Relaxed point defects in AgCuP4 (P21)

Each is one defect in a periodic cell, named by the atoms that it adds and removes. Nearby atoms may have rearranged, and its site needn't be the most stable one. Unless it was free, the lattice is the bulk crystal's, which may come from another functional.

One interstitial Ag atom (Ag13Cu12P48, charge -2, atomic moments summing to 0.6 μB), relaxed in r2SCAN:
73
Lattice="0 9.8695 0 8.9451 0 7.0298 9.0042 0 -7.1041" pbc="T T T"
Ag 9.369 1.992 -6.379
Ag 9.433 7.342 -5.971
P 10.012 5.136 -4.954
Cu 7.146 2.588 -4.859
Cu 7.077 7.648 -4.807
P 10.401 0.47 -4.727
Ag 12.467 5.325 -4.35
P 8.745 3.856 -3.757
P 9.092 8.842 -3.819
P 5.878 1.353 -3.365
P 11.716 1.477 -3.285
P 5.919 6.362 -3.296
P 12.419 7.061 -2.653
P 4.561 2.884 -2.46
Cu 13.93 0.21 -2.362
P 10.348 3.043 -2.449
P 4.538 7.849 -2.426
Cu 7.851 0.284 -2.334
Cu 14.091 5.056 -2.302
P 10.502 8.027 -2.292
Cu 7.723 5.241 -2.245
P 2.979 1.82 -1.365
P 14.909 1.908 -1.313
Ag 11.62 4.843 -1.291
P 14.999 6.813 -1.283
P 8.897 1.96 -1.197
P 8.944 6.867 -1.239
Ag 11.572 0.115 -1.113
P 3.046 6.811 -1.143
Ag 5.587 9.622 -1.046
Ag 5.464 4.557 -0.896
P 1.802 3.576 -0.813
P 13.65 8.44 -0.695
P 13.826 3.631 -0.524
P 7.759 3.679 -0.456
P 1.879 8.545 -0.459
P 7.864 8.636 -0.501
P 16.054 1.099 0.361
P 4.15 1.168 0.392
P 10.163 6.077 0.39
P 16.212 6.098 0.38
P 10.117 1.286 0.475
P 4.284 6.177 0.487
Ag 6.33 2.263 1.032
Ag 12.382 2.262 0.959
Ag 12.395 7.152 1.01
Ag 6.362 7.393 0.976
P 14.943 9.23 1.048
P 15.096 4.344 1.114
P 9.086 9.345 1.15
P 8.995 4.411 1.187
P 3.033 9.357 1.211
P 2.248 3.644 1.265
Cu 10.082 7.613 2.207
P 13.417 0.416 2.263
P 7.536 0.511 2.339
Cu 4.006 2.618 2.272
Cu 10.088 2.775 2.28
P 13.517 5.381 2.285
P 7.416 5.468 2.319
Cu 4.187 7.886 2.395
P 6.114 3.856 3.16
P 12.135 3.911 3.154
P 12.088 8.758 3.161
P 6.197 8.904 3.238
P 8.857 6.377 3.736
P 8.91 1.434 3.78
P 7.502 2.921 4.621
Cu 10.911 5.258 4.622
Cu 10.87 0.108 4.684
P 7.542 7.883 4.66
Ag 8.543 4.787 5.857
Ag 8.594 9.648 6.01

One interstitial P atom (Ag12Cu12P49, charge +1), loosely relaxed in r2SCAN:
73
Lattice="0 9.8695 0 8.9451 0 7.0298 9.0042 0 -7.1041" pbc="T T T"
Ag 9.376 2.205 -6.055
Ag 9.418 7.221 -5.969
Cu 6.866 2.592 -4.788
Cu 7.109 7.639 -4.755
P 10.568 0.442 -4.739
P 10.618 5.441 -4.676
P 9.629 3.611 -3.947
P 9.201 8.816 -3.849
P 12.087 1.304 -3.367
P 5.594 6.563 -3.386
P 5.745 1.278 -3.274
P 11.989 6.396 -3.281
P 7.759 3.893 -2.98
Cu 7.5 6.016 -2.569
P 4.502 2.908 -2.423
Cu 13.912 5.17 -2.354
P 10.579 7.884 -2.411
P 4.314 7.98 -2.435
Cu 7.951 0.158 -2.336
Cu 13.896 0.184 -2.346
P 10.823 2.757 -2.343
P 9.134 1.747 -1.268
P 14.919 1.893 -1.267
P 15.014 6.807 -1.263
P 8.944 6.942 -1.255
P 2.933 1.916 -1.219
P 2.884 6.84 -1.221
Ag 11.612 4.764 -1.082
Ag 5.603 9.626 -1.094
Ag 5.585 4.693 -1.027
Ag 11.648 9.534 -0.939
P 7.951 3.474 -0.689
P 13.83 3.657 -0.54
P 13.883 8.536 -0.542
P 7.827 8.619 -0.472
P 1.835 3.638 -0.449
P 1.793 8.576 -0.449
P 4.177 1.145 0.402
P 16.097 1.165 0.43
P 4.181 6.143 0.412
P 10.113 6.06 0.367
P 16.186 6.083 0.439
P 10.229 1.083 0.477
Ag 6.435 2.213 0.828
Ag 12.343 7.17 0.83
Ag 12.398 2.346 0.994
Ag 6.424 7.163 0.95
P 9.019 4.328 1.1
P 3.112 4.392 1.17
P 14.993 4.389 1.158
P 3.085 9.277 1.157
P 9.027 9.276 1.212
P 14.994 9.29 1.169
Cu 4.185 2.673 2.194
Cu 10.07 2.69 2.24
Cu 10.081 7.538 2.208
P 13.321 0.422 2.297
P 7.459 0.476 2.334
P 7.438 5.346 2.293
P 13.321 5.395 2.259
Cu 4.177 7.654 2.271
P 6.072 3.868 3.216
P 12.018 3.886 3.215
P 6.13 8.81 3.237
P 11.855 8.867 3.182
P 8.853 6.28 3.72
P 8.835 1.439 3.758
P 7.558 7.839 4.632
Cu 10.748 0.299 4.722
P 7.474 2.923 4.652
Cu 10.8 5.143 4.737
Ag 8.54 4.673 6.034
Ag 8.523 9.658 6.056

One interstitial P atom (Ag12Cu12P49, charge +3), loosely relaxed in r2SCAN:
73
Lattice="0 9.8695 0 8.9451 0 7.0298 9.0042 0 -7.1041" pbc="T T T"
Ag 9.374 7.258 -6.057
Ag 9.375 2.331 -6.018
P 10.405 5.39 -4.771
P 10.471 0.477 -4.743
Cu 7.095 2.655 -4.73
Cu 7.087 7.608 -4.744
P 9.067 8.862 -3.881
P 9.104 3.879 -3.839
P 5.828 1.411 -3.259
P 11.863 1.427 -3.313
P 5.848 6.343 -3.258
P 11.721 6.365 -3.316
P 10.44 7.904 -2.462
Cu 7.86 0.238 -2.369
P 4.469 2.919 -2.375
P 10.518 2.933 -2.407
Cu 7.846 5.155 -2.368
P 4.5 7.863 -2.382
Cu 13.788 0.37 -2.302
Cu 14.106 5.058 -2.281
P 8.933 1.886 -1.278
P 8.912 6.843 -1.287
P 2.92 1.871 -1.199
P 14.967 1.898 -1.196
Ag 11.635 4.797 -1.192
P 2.923 6.818 -1.236
Ag 5.569 4.695 -1.059
P 14.876 6.855 -1.058
Ag 11.534 9.641 -1.089
Ag 5.585 9.682 -1.079
P 7.816 3.631 -0.556
P 1.824 3.615 -0.465
P 13.846 3.627 -0.477
P 1.807 8.539 -0.484
P 7.81 8.58 -0.515
P 13.762 8.628 -0.482
P 16.156 1.101 0.446
P 10.138 1.16 0.394
P 4.108 6.063 0.431
P 10.152 6.115 0.371
P 4.157 1.129 0.457
P 16.154 6.068 0.517
Ag 6.423 6.946 0.661
Ag 6.379 2.242 0.898
Ag 12.362 2.26 0.961
Ag 12.385 7.168 0.978
P 9.087 4.356 1.053
P 3.017 4.34 1.218
P 15.009 4.345 1.227
P 3.013 9.283 1.191
P 9.04 9.287 1.153
P 14.965 9.29 1.206
Cu 10.089 2.695 2.205
Cu 4.096 7.587 2.22
Cu 10.092 7.607 2.209
P 13.386 0.473 2.342
P 7.544 0.576 2.3
Cu 4.089 2.654 2.258
P 13.41 5.387 2.346
P 7.534 5.316 2.388
P 6.17 3.71 3.224
P 12.034 3.883 3.221
P 12.036 8.821 3.224
P 5.843 6.637 3.307
P 6.089 9.184 3.322
P 8.986 6.309 3.739
P 8.941 1.426 3.758
P 7.38 7.756 4.565
Cu 10.777 0.209 4.744
P 7.564 2.879 4.712
Cu 10.812 5.133 4.741
Ag 8.526 4.744 6.05
Ag 8.527 9.566 6.057

One interstitial P atom (Ag12Cu12P49, charge -1), loosely relaxed in r2SCAN:
73
Lattice="0 9.8695 0 8.9451 0 7.0298 9.0042 0 -7.1041" pbc="T T T"
Ag 9.386 2.281 -6.238
Ag 9.466 7.251 -5.871
Cu 7.133 2.633 -4.858
P 10.432 0.534 -4.816
Cu 7.051 7.611 -4.814
P 10.453 5.265 -4.706
P 8.998 3.809 -3.864
P 9.021 8.973 -3.872
P 5.849 1.421 -3.359
P 11.822 1.46 -3.381
P 5.862 6.34 -3.293
P 11.889 5.472 -3.126
P 12.249 7.515 -2.943
P 4.521 2.947 -2.456
Cu 7.719 0.287 -2.371
Cu 13.84 0.294 -2.409
P 10.386 2.856 -2.419
Cu 7.888 5.191 -2.355
P 4.499 7.852 -2.416
Cu 14.011 4.952 -2.344
P 10.397 8.34 -2.269
P 2.937 1.909 -1.331
P 14.943 1.878 -1.27
P 14.903 6.782 -1.312
P 9.015 6.887 -1.328
P 8.805 1.893 -1.229
P 2.919 6.848 -1.222
Ag 5.546 4.785 -1.053
Ag 11.638 0.219 -0.974
Ag 5.532 9.61 -1.036
Ag 11.516 4.467 -0.851
P 1.828 3.645 -0.607
P 13.694 8.522 -0.645
P 13.868 3.601 -0.504
P 7.783 3.703 -0.529
P 1.767 8.565 -0.509
P 7.792 8.557 -0.54
P 16.121 1.087 0.382
P 4.129 1.197 0.353
P 10.161 6.12 0.394
P 16.175 6.116 0.367
P 10.011 1.267 0.485
P 4.074 6.137 0.496
Ag 6.379 7.12 0.878
Ag 6.369 2.287 0.983
Ag 12.34 2.271 0.968
Ag 12.366 7.221 0.987
P 2.965 4.317 1.122
P 9.002 4.431 1.14
P 15.071 4.371 1.135
P 14.954 9.247 1.081
P 9.013 9.295 1.134
P 2.995 9.373 1.092
Cu 4.194 7.873 2.137
Cu 4.043 2.662 2.189
Cu 10.046 7.609 2.221
P 13.407 0.446 2.27
P 7.468 0.471 2.296
Cu 10.034 2.766 2.256
P 7.409 5.405 2.328
P 13.459 5.4 2.269
P 6.159 3.795 3.183
P 12.069 3.927 3.158
P 12.061 8.806 3.177
P 6.08 8.904 3.196
P 8.873 1.391 3.737
P 8.801 6.37 3.73
P 7.526 2.885 4.634
P 7.435 7.867 4.622
Cu 10.82 0.203 4.665
Cu 10.828 5.206 4.661
Ag 8.538 4.74 5.945
Ag 8.528 9.654 5.934

One interstitial P atom (Ag12Cu12P49, charge -3), loosely relaxed in r2SCAN:
73
Lattice="0 9.8695 0 8.9451 0 7.0298 9.0042 0 -7.1041" pbc="T T T"
Ag 9.381 2.151 -6.29
Ag 9.519 6.944 -6.161
Cu 7.125 2.629 -4.862
Cu 7.181 7.684 -4.879
P 10.343 0.422 -4.75
P 10.27 5.252 -4.566
P 8.803 3.842 -3.783
P 9.021 8.817 -3.811
P 5.851 1.342 -3.397
P 5.945 6.405 -3.395
P 11.652 1.376 -3.253
P 4.546 7.915 -2.562
P 4.463 2.762 -2.5
P 12.304 6.975 -2.5
Cu 13.836 0.207 -2.362
P 10.33 2.981 -2.44
Cu 7.833 0.294 -2.338
Cu 13.945 5.072 -2.302
Cu 7.731 5.244 -2.277
P 10.442 8.043 -2.22
P 3.079 6.828 -1.356
P 14.903 1.895 -1.315
P 14.987 6.754 -1.312
P 2.894 1.842 -1.236
P 8.874 1.936 -1.163
Ag 11.529 4.775 -1.215
P 8.877 6.88 -1.193
Ag 5.584 4.214 -1.098
Ag 5.562 9.639 -1.099
Ag 11.541 0.127 -1.03
P 13.421 8.242 -0.894
P 13.793 3.617 -0.542
P 1.898 3.663 -0.502
P 1.877 8.453 -0.456
P 7.823 8.673 -0.471
P 7.787 3.663 -0.431
P 4.76 6.188 -0.151
P 4.131 1.07 0.42
P 16.068 1.113 0.383
P 10.116 6.095 0.425
P 16.155 6.095 0.399
P 10.083 1.288 0.519
Ag 12.356 2.278 0.958
Ag 12.356 7.165 1.05
P 14.981 9.227 0.986
Ag 6.289 2.322 1.109
P 15.039 4.342 1.107
P 8.961 4.427 1.229
Ag 6.327 7.578 1.177
P 3.005 9.262 1.244
P 9.037 9.354 1.184
P 2.723 4.106 1.507
P 4.131 5.729 1.782
P 13.466 0.415 2.166
Cu 10.035 7.629 2.242
Cu 3.912 2.385 2.292
Cu 10.068 2.777 2.296
P 13.477 5.379 2.288
P 7.499 0.539 2.385
P 7.389 5.5 2.356
Cu 4.001 7.864 2.625
P 12.075 8.842 3.086
P 6.016 3.935 3.158
P 12.089 3.886 3.168
P 6.179 8.914 3.303
P 8.867 1.477 3.818
P 8.861 6.359 3.783
P 7.465 2.965 4.637
Cu 10.872 0.12 4.703
Cu 10.871 5.153 4.695
P 7.544 7.876 4.714
Ag 8.594 4.685 6.022
Ag 8.614 9.712 6.019

One interstitial P atom (Ag12Cu12P49, charge +2, atomic moments summing to 0.6 μB), loosely relaxed in r2SCAN:
73
Lattice="0 9.8695 0 8.9451 0 7.0298 9.0042 0 -7.1041" pbc="T T T"
Ag 9.382 2.297 -6.052
Ag 9.377 7.263 -6.071
Cu 7.106 2.645 -4.751
P 10.358 5.363 -4.774
P 10.452 0.468 -4.745
Cu 7.097 7.611 -4.744
P 9.056 8.858 -3.862
P 9.072 3.849 -3.832
P 5.85 1.399 -3.263
P 11.846 1.423 -3.322
P 5.861 6.341 -3.256
P 11.668 6.323 -3.319
P 4.503 2.914 -2.375
P 10.504 2.926 -2.407
P 4.503 7.853 -2.382
P 10.426 7.884 -2.449
Cu 7.849 0.231 -2.337
Cu 13.778 0.385 -2.319
Cu 7.857 5.147 -2.34
Cu 14.104 5.067 -2.268
P 8.936 1.88 -1.255
P 8.904 6.838 -1.256
P 2.943 1.873 -1.203
P 14.96 1.914 -1.218
Ag 11.629 4.79 -1.193
P 2.919 6.811 -1.245
P 14.892 6.866 -1.089
Ag 11.534 9.624 -1.094
Ag 5.573 9.658 -1.055
Ag 5.587 4.684 -1.027
P 1.817 3.607 -0.485
P 7.837 3.627 -0.517
P 13.844 3.637 -0.482
P 1.812 8.546 -0.494
P 7.803 8.579 -0.493
P 13.774 8.636 -0.503
P 16.149 1.112 0.425
P 10.16 1.15 0.402
P 4.094 6.048 0.425
P 10.16 6.097 0.382
P 4.156 1.13 0.465
P 16.16 6.073 0.504
Ag 6.389 6.982 0.725
Ag 6.378 2.261 0.941
Ag 12.385 2.247 0.95
Ag 12.398 7.159 0.951
P 9.097 4.337 1.113
P 2.988 4.335 1.208
P 15.023 4.348 1.218
P 3.008 9.278 1.194
P 9.049 9.287 1.162
P 14.982 9.288 1.188
Cu 10.139 2.679 2.233
Cu 3.978 7.519 2.204
Cu 10.111 7.603 2.204
P 13.404 0.465 2.337
P 7.569 0.583 2.315
Cu 4.074 2.666 2.261
P 7.522 5.357 2.345
P 13.427 5.388 2.342
P 6.165 3.761 3.216
P 12.072 3.871 3.214
P 12.053 8.813 3.215
P 6.068 9.203 3.286
P 5.761 6.802 3.423
P 8.984 6.293 3.72
P 8.952 1.44 3.77
P 7.423 7.758 4.542
Cu 10.816 0.207 4.735
P 7.554 2.902 4.69
Cu 10.833 5.124 4.708
Ag 8.53 4.772 6.012
Ag 8.536 9.597 6.021

One interstitial P atom (Ag12Cu12P49, charge -2, atomic moments summing to 0.6 μB), loosely relaxed in r2SCAN:
73
Lattice="0 9.8695 0 8.9451 0 7.0298 9.0042 0 -7.1041" pbc="T T T"
Ag 9.377 2.144 -6.286
Ag 9.49 6.979 -6.154
Cu 7.118 2.612 -4.86
Cu 7.161 7.672 -4.857
P 10.363 0.425 -4.755
P 10.226 5.266 -4.563
P 8.806 3.818 -3.796
P 9.024 8.825 -3.823
P 5.846 1.347 -3.378
P 5.917 6.381 -3.382
P 11.681 1.388 -3.272
P 4.465 2.787 -2.487
P 12.301 6.956 -2.529
P 4.542 7.907 -2.545
Cu 13.819 0.219 -2.386
P 10.337 2.973 -2.439
Cu 7.837 0.291 -2.34
Cu 13.959 5.049 -2.306
Cu 7.754 5.243 -2.301
P 10.429 8.046 -2.24
P 14.906 1.877 -1.304
P 3.053 6.829 -1.341
P 14.982 6.751 -1.321
P 2.896 1.852 -1.234
P 8.876 1.931 -1.165
Ag 11.534 4.777 -1.229
P 8.882 6.878 -1.203
Ag 11.522 0.116 -1.05
Ag 5.599 4.296 -1.125
Ag 5.558 9.654 -1.093
P 13.428 8.246 -0.914
P 13.791 3.6 -0.541
P 1.878 3.661 -0.505
P 1.875 8.464 -0.451
P 7.824 8.667 -0.481
P 7.793 3.666 -0.438
P 4.731 6.234 -0.106
P 4.132 1.104 0.43
P 16.065 1.092 0.393
P 10.127 6.095 0.414
P 16.139 6.088 0.398
P 10.085 1.281 0.518
Ag 12.352 2.265 0.954
Ag 12.365 7.176 1.039
P 14.955 9.217 1.005
Ag 6.302 2.326 1.096
P 15.033 4.33 1.111
P 8.973 4.425 1.219
Ag 6.341 7.588 1.188
P 3.017 9.273 1.232
P 9.039 9.348 1.182
P 2.68 4.143 1.499
P 4.162 5.675 1.816
P 13.456 0.42 2.188
Cu 10.044 7.621 2.232
Cu 3.925 2.458 2.292
Cu 10.068 2.772 2.295
P 13.461 5.371 2.283
P 7.508 0.536 2.381
P 7.398 5.484 2.358
Cu 4.038 7.867 2.628
P 12.071 8.836 3.099
P 6.075 3.89 3.19
P 12.076 3.881 3.173
P 6.191 8.914 3.302
P 8.885 1.461 3.814
P 8.861 6.362 3.775
Cu 10.87 0.123 4.709
P 7.486 2.936 4.664
Cu 10.859 5.157 4.688
P 7.547 7.871 4.717
Ag 8.583 4.7 6.015
Ag 8.612 9.7 6.029

Cu in place of one P atom (Ag12Cu13P47, charge +2), loosely relaxed in r2SCAN:
72
Lattice="0 9.8695 0 8.9451 0 7.0298 9.0042 0 -7.1041" pbc="T T T"
Ag 9.353 2.222 -6.182
Ag 9.377 7.336 -6.089
Cu 6.947 2.58 -4.877
P 10.419 5.494 -4.773
Cu 7.099 7.64 -4.837
P 10.428 0.534 -4.722
Cu 9.094 3.943 -3.882
P 9.087 8.868 -3.858
P 11.833 6.418 -3.398
P 5.849 1.387 -3.281
P 11.837 1.477 -3.291
P 5.871 6.401 -3.333
Cu 13.847 0.209 -2.402
P 4.509 2.924 -2.399
P 10.478 2.94 -2.41
Cu 13.833 5.162 -2.386
P 4.522 7.876 -2.395
P 10.503 7.901 -2.445
Cu 7.854 0.243 -2.346
Cu 7.584 5.351 -2.16
P 14.888 1.898 -1.307
P 14.923 6.824 -1.305
P 2.925 1.912 -1.232
P 8.977 1.864 -1.248
P 2.976 6.824 -1.219
P 8.949 6.867 -1.245
Ag 11.567 9.715 -1.119
Ag 11.588 4.646 -0.994
Ag 5.578 9.662 -1.018
Ag 5.49 4.527 -0.815
P 7.855 3.651 -0.583
P 13.833 3.644 -0.513
P 1.799 3.655 -0.49
P 13.769 8.537 -0.55
P 1.857 8.578 -0.483
P 7.823 8.593 -0.512
P 16.103 1.114 0.341
P 4.136 1.187 0.44
P 10.148 6.095 0.414
P 16.178 6.113 0.354
P 10.141 1.153 0.451
P 4.162 6.13 0.475
Ag 12.371 7.128 0.904
Ag 6.37 2.311 0.979
Ag 12.36 2.304 0.988
Ag 6.397 7.229 0.98
P 9.012 4.366 1.138
P 15.091 4.395 1.147
P 14.961 9.281 1.113
P 2.964 4.427 1.203
P 3.012 9.347 1.209
P 9.02 9.29 1.174
Cu 10.084 7.608 2.228
P 13.402 0.443 2.309
P 7.441 0.48 2.311
Cu 4.052 2.71 2.263
Cu 10.045 2.676 2.257
P 7.443 5.407 2.317
P 13.464 5.388 2.3
Cu 4.135 7.7 2.28
P 6.067 3.898 3.201
P 12.088 3.894 3.193
P 6.102 8.839 3.215
P 12.048 8.788 3.194
P 8.842 6.343 3.745
P 8.803 1.413 3.764
P 7.452 2.932 4.634
P 7.497 7.863 4.636
Cu 10.859 0.225 4.687
Cu 10.859 5.156 4.702
Ag 8.541 4.729 5.938
Ag 8.577 9.662 5.946

Cu in place of one P atom (Ag12Cu13P47, charge -2), relaxed in r2SCAN:
72
Lattice="0 9.8695 0 8.9451 0 7.0298 9.0042 0 -7.1041" pbc="T T T"
Ag 9.445 2.33 -6.091
Ag 9.529 6.987 -5.985
Cu 7.166 2.675 -4.825
Cu 7.158 7.644 -4.848
P 10.385 0.45 -4.743
P 10.65 5.188 -4.681
P 9.065 3.933 -3.759
P 9.08 8.789 -3.827
P 5.918 1.408 -3.326
P 11.771 1.387 -3.297
P 5.945 6.363 -3.325
P 11.836 6.361 -3.258
Cu 13.855 0.221 -2.372
P 4.519 2.879 -2.421
P 10.462 2.931 -2.382
P 4.582 7.871 -2.431
P 10.482 7.856 -2.376
Cu 7.873 0.224 -2.313
Cu 7.745 5.17 -2.265
Cu 13.823 5.237 -2.315
P 2.879 1.832 -1.36
P 14.873 1.919 -1.277
P 14.966 6.85 -1.26
P 8.935 1.89 -1.197
P 3.077 6.81 -1.199
P 8.887 6.833 -1.221
Ag 11.558 9.681 -1.086
Ag 11.554 4.728 -1.044
Ag 5.578 9.675 -1.008
Ag 5.476 4.533 -0.849
P 1.82 3.532 -0.617
P 7.794 3.627 -0.481
P 13.805 3.672 -0.511
P 1.821 8.469 -0.458
P 7.834 8.605 -0.474
P 13.808 8.561 -0.541
P 16.153 1.169 0.345
P 4.046 1.179 0.4
P 10.106 6.088 0.438
P 16.201 6.096 0.383
P 10.163 1.172 0.465
P 4.248 6.181 0.492
Ag 6.305 2.183 0.893
Ag 12.369 2.349 1.036
Cu 3.098 4.365 0.989
Ag 12.353 7.212 0.987
Ag 6.332 7.347 0.999
P 15.064 4.369 1.13
P 15.038 9.31 1.096
P 8.967 4.376 1.198
P 2.994 9.305 1.202
P 9.024 9.328 1.2
Cu 10.003 7.593 2.248
P 7.421 0.503 2.338
P 13.471 0.47 2.274
Cu 10.04 2.711 2.268
P 7.366 5.436 2.323
P 13.488 5.41 2.299
Cu 4.039 7.674 2.339
Cu 4.16 2.494 2.387
P 12.17 8.763 3.124
P 5.938 3.944 3.219
P 12.116 3.925 3.193
P 6.111 8.852 3.247
P 8.75 1.503 3.765
P 8.803 6.326 3.767
P 7.367 2.998 4.615
Cu 11.001 0.009 4.706
Cu 10.883 5.166 4.712
P 7.525 7.887 4.665
Ag 8.625 9.793 5.872
Ag 8.57 4.676 5.962

Cu in place of one P atom (Ag12Cu13P47, charge -4), relaxed in r2SCAN:
72
Lattice="0 9.8695 0 8.9451 0 7.0298 9.0042 0 -7.1041" pbc="T T T"
Ag 9.481 2.339 -6.118
Ag 9.529 6.956 -6.115
Cu 7.174 7.611 -4.85
Cu 7.191 2.704 -4.819
P 10.353 0.435 -4.731
P 10.615 5.277 -4.682
P 9.055 3.95 -3.774
P 9.009 8.816 -3.785
P 5.901 6.37 -3.35
P 5.944 1.419 -3.334
P 11.742 1.352 -3.283
P 11.724 6.359 -3.185
P 4.54 7.915 -2.5
P 4.541 2.836 -2.4
P 10.447 2.932 -2.408
Cu 7.822 0.291 -2.297
Cu 13.928 0.276 -2.345
Cu 7.768 5.212 -2.288
Cu 13.797 5.245 -2.317
P 10.412 7.891 -2.329
P 15.088 1.933 -1.339
P 14.933 6.85 -1.28
P 3.039 6.869 -1.285
P 2.94 1.853 -1.205
P 8.93 1.906 -1.187
P 8.849 6.862 -1.168
Ag 11.589 9.704 -1.099
Ag 5.527 4.541 -0.953
Ag 11.548 4.68 -0.999
Ag 5.572 9.562 -0.967
P 13.905 3.647 -0.597
P 7.78 3.616 -0.469
P 1.83 8.519 -0.492
P 13.81 8.579 -0.531
P 7.842 8.667 -0.436
P 2.155 3.645 -0.292
P 4.357 6.288 0.289
P 16.167 1.142 0.397
P 16.183 6.104 0.375
P 4.133 1.056 0.465
P 10.187 1.206 0.468
P 10.07 6.05 0.456
Ag 12.422 2.349 0.927
Ag 12.316 7.242 1.007
Ag 6.365 2.26 1.091
P 15.066 4.371 1.105
Ag 6.27 7.567 1.147
P 15.021 9.292 1.14
P 8.869 4.377 1.244
P 2.96 9.246 1.228
P 9.062 9.344 1.222
Cu 3.542 4.529 1.369
P 7.152 5.466 2.234
Cu 3.788 7.43 2.218
P 13.47 0.502 2.273
Cu 10.122 2.763 2.274
P 13.459 5.382 2.285
Cu 9.932 7.524 2.252
Cu 4.093 2.368 2.357
P 7.599 0.592 2.451
P 5.375 4.219 2.846
P 12.094 8.868 3.134
P 12.123 3.875 3.215
P 6.214 8.961 3.258
P 8.671 6.258 3.745
P 9.027 1.447 3.883
Cu 10.854 0.198 4.707
P 7.679 2.95 4.685
P 7.516 7.855 4.662
Cu 10.982 5.063 4.822
Ag 8.588 9.574 6.087
Ag 8.749 4.57 6.192

Cu in place of one P atom (Ag12Cu13P47, charge +1, atomic moments summing to 0.6 μB), loosely relaxed in r2SCAN:
72
Lattice="0 9.8695 0 8.9451 0 7.0298 9.0042 0 -7.1041" pbc="T T T"
Ag 9.356 2.218 -6.182
Ag 9.389 7.35 -6.099
Cu 6.949 2.58 -4.875
P 10.416 5.508 -4.786
Cu 7.103 7.649 -4.843
P 10.436 0.524 -4.725
Cu 9.112 3.949 -3.886
P 9.095 8.859 -3.853
P 11.851 6.411 -3.394
P 5.848 1.372 -3.288
P 11.831 1.473 -3.292
P 5.884 6.41 -3.338
Cu 13.846 0.215 -2.398
P 4.518 2.917 -2.411
P 10.45 2.921 -2.412
Cu 13.824 5.173 -2.387
P 4.526 7.878 -2.395
P 10.517 7.888 -2.446
Cu 7.855 0.218 -2.332
Cu 7.571 5.354 -2.134
P 14.885 1.905 -1.311
P 14.922 6.826 -1.299
P 2.934 1.917 -1.23
P 8.956 1.856 -1.239
P 2.966 6.831 -1.23
P 8.958 6.863 -1.243
Ag 11.567 9.696 -1.105
Ag 11.574 4.643 -1.026
Ag 5.576 9.659 -1.011
Ag 5.481 4.514 -0.815
P 7.843 3.648 -0.568
P 13.773 8.543 -0.554
P 13.826 3.647 -0.513
P 1.813 3.657 -0.481
P 1.861 8.596 -0.505
P 7.825 8.58 -0.503
P 16.098 1.125 0.338
P 10.139 1.141 0.449
P 4.143 1.199 0.447
P 10.155 6.093 0.414
P 16.178 6.115 0.357
P 4.159 6.128 0.454
Ag 12.378 7.137 0.922
Ag 6.372 2.309 1.001
Ag 12.357 2.308 0.981
Ag 6.387 7.216 0.971
P 9.018 4.366 1.137
P 15.087 4.396 1.146
P 14.969 9.285 1.108
P 2.972 4.436 1.212
P 9.018 9.288 1.185
P 3.014 9.352 1.188
Cu 10.043 2.675 2.248
Cu 10.085 7.605 2.234
P 13.399 0.442 2.299
P 7.436 0.475 2.32
Cu 4.046 2.722 2.271
P 7.444 5.407 2.313
P 13.469 5.393 2.305
Cu 4.115 7.696 2.254
P 6.073 3.905 3.211
P 12.092 3.894 3.191
P 6.087 8.836 3.214
P 12.05 8.798 3.199
P 8.839 6.34 3.744
P 8.81 1.417 3.762
P 7.46 2.936 4.64
P 7.488 7.862 4.631
Cu 10.853 0.236 4.693
Cu 10.865 5.153 4.702
Ag 8.552 4.731 5.947
Ag 8.566 9.661 5.955

Cu in place of one P atom (Ag12Cu13P47, charge -1, atomic moments summing to 0.7 μB), relaxed in r2SCAN:
72
Lattice="0 9.8695 0 8.9451 0 7.0298 9.0042 0 -7.1041" pbc="T T T"
Ag 9.457 2.342 -6.08
Ag 9.501 7.017 -6.007
Cu 7.174 2.679 -4.813
Cu 7.151 7.641 -4.848
P 10.399 0.454 -4.739
P 10.621 5.23 -4.695
P 9.086 3.936 -3.764
P 9.083 8.793 -3.839
P 5.917 1.412 -3.322
P 11.786 1.393 -3.293
P 5.949 6.361 -3.318
P 11.848 6.36 -3.268
Cu 13.85 0.226 -2.368
P 4.519 2.882 -2.419
P 10.477 2.933 -2.378
P 4.591 7.87 -2.414
P 10.48 7.852 -2.392
Cu 7.883 0.22 -2.316
Cu 7.744 5.169 -2.271
Cu 13.821 5.235 -2.314
P 2.884 1.828 -1.354
P 14.874 1.918 -1.27
P 14.959 6.852 -1.259
P 8.943 1.885 -1.205
P 3.063 6.817 -1.205
P 8.895 6.833 -1.224
Ag 11.557 9.667 -1.08
Ag 11.558 4.732 -1.039
Ag 5.586 9.682 -1.011
Ag 5.479 4.543 -0.853
P 1.812 3.533 -0.638
P 7.799 3.622 -0.495
P 13.801 3.669 -0.502
P 1.821 8.476 -0.452
P 7.833 8.6 -0.475
P 13.807 8.565 -0.537
P 4.055 1.183 0.407
P 16.155 1.177 0.356
P 10.108 6.09 0.439
P 16.19 6.094 0.382
P 10.162 1.166 0.463
P 4.227 6.152 0.498
Ag 6.315 2.19 0.884
Ag 12.364 2.34 1.035
Cu 3.076 4.326 1
Ag 12.356 7.211 0.994
Ag 6.343 7.322 0.999
P 15.062 4.369 1.137
P 15.039 9.312 1.1
P 8.967 4.374 1.185
P 3 9.307 1.201
P 9.019 9.325 1.205
P 7.414 0.505 2.333
P 13.474 0.466 2.285
Cu 10.033 2.708 2.262
P 7.367 5.427 2.318
P 13.491 5.411 2.306
Cu 10.009 7.592 2.254
Cu 4.052 7.651 2.313
Cu 4.191 2.479 2.4
P 12.168 8.759 3.141
P 5.94 3.946 3.226
P 12.109 3.927 3.196
P 6.1 8.855 3.247
P 8.742 1.505 3.76
P 8.79 6.328 3.765
P 7.364 2.995 4.621
Cu 10.995 0.01 4.71
Cu 10.879 5.178 4.706
P 7.514 7.891 4.665
Ag 8.617 9.798 5.871
Ag 8.564 4.687 5.95
